Relaxed crystal structures

Sr2P6O17 (P21), relaxed in r2SCAN:
{"group": "P2_1", "cell": {"a": 7.189, "b": 13.318, "c": 7.204, "beta": 105.33}, "sites": [["Sr", "2a", 0.19, 0, 0.3784], ["Sr", "2a", 0.2155, 0.7143, 0.6716], ["P", "2a", 0.0134, 0.7799, 0.1016], ["P", "2a", 0.2425, 0.4595, 0.0228], ["P", "2a", 0.2592, 0.4911, 0.4466], ["P", "2a", 0.318, 0.2695, 0.4985], ["P", "2a", 0.3243, 0.9666, 0.8817], ["P", "2a", 0.34, 0.1811, 0.8839], ["O", "2a", 0.079, 0.8212, 0.3], ["O", "2a", 0.0946, 0.552, 0.4727], ["O", "2a", 0.1238, 0.1846, 0.8908], ["O", "2a", 0.1443, 0.5239, 0.8617], ["O", "2a", 0.1464, 0.7505, 0.9882], ["O", "2a", 0.1521, 0.3537, 0.031], ["O", "2a", 0.1693, 0.1924, 0.4134], ["O", "2a", 0.2064, 0.3754, 0.4618], ["O", "2a", 0.2269, 0.979, 0.0359], ["O", "2a", 0.2553, 0.5065, 0.2223], ["O", "2a", 0.2469, 0.9033, 0.7091], ["O", "2a", 0.3517, 0.076, 0.7856], ["O", "2a", 0.3634, 0.2614, 0.7338], ["O", "2a", 0.4564, 0.5155, 0.5623], ["O", "2a", 0.455, 0.435, 0.0198], ["O", "2a", 0.479, 0.1921, 0.0709], ["O", "2a", 0.4942, 0.7748, 0.5459]]}

SrSm2Al2O7 (I4/mmm), relaxed in r2SCAN0:
{"group": "I4/mmm", "cell": {"a": 3.688, "c": 19.847}, "sites": [["Sr", "2a", 0, 0, 0], ["Sm", "4e", 0, 0, 0.1808], ["Al", "4e", 0, 0, 0.4068], ["O", "2b", 0, 0, 0.5], ["O", "4e", 0, 0, 0.2973], ["O", "8g", 0, 0.5, 0.1029]]}

SrMgB2O5 (P21/c), relaxed in r2SCAN:
{"group": "P2_1/c", "cell": {"a": 6.466, "b": 5.333, "c": 12.036, "beta": 102.59}, "sites": [["Sr", "4e", 0.1852, 0.1097, 0.1905], ["Mg", "4e", 0.347, 0.5857, 0.3945], ["B", "4e", 0.183, 0.0904, 0.4325], ["B", "4e", 0.3558, 0.6334, 0.1172], ["O", "4e", 0.1281, 0.1817, 0.8845], ["O", "4e", 0.1514, 0.6226, 0.8699], ["O", "4e", 0.2849, 0.082, 0.5493], ["O", "4e", 0.3774, 0.6036, 0.2303], ["O", "4e", 0.3978, 0.6493, 0.5666]]}
